Relaxed structures from a DFT study of the aqueous cleavage of the Si-Si bond of SiH2(SiH3)-SiH3 (a cluster model of silicon) by F⁻; no further explicit waters

They can include metastable forms and fragments. Learned potentials proposed many of the starting structures.

The reactants' complex (1 F, 8 H and 3 Si atoms, charge -1, singlet), relaxed in B3LYP-D4 in a continuum of water:
12
pbc="F F F"
Si -0.545 1.412 -1.284
Si -0.936 -0.074 0.49
Si 1.088 -0.687 1.508
F 0.585 -2.731 -2.376
H 0.361 0.794 -2.287
H -1.815 1.787 -1.962
H 0.098 2.651 -0.771
H -1.638 -1.287 -0.012
H -1.815 0.583 1.497
H 1.757 0.519 2.065
H 1.998 -1.313 0.514
H 0.862 -1.652 2.617

The products' complex (1 F, 8 H and 3 Si atoms, charge -1, singlet), relaxed in B3LYP-D4 in a continuum of water:
12
pbc="F F F"
Si -0.207 -0.867 1.3
Si -1.404 0.428 -0.244
Si 1.944 0.928 -1.486
F -3.008 0.086 0.07
H -1.14 -1.544 2.249
H 0.58 -1.919 0.61
H 0.711 -0.017 2.1
H -1.356 1.893 -0.029
H -1.286 0.046 -1.668
H 0.642 0.963 -0.641
H 2.812 0.511 -0.291
H 1.713 -0.508 -1.972
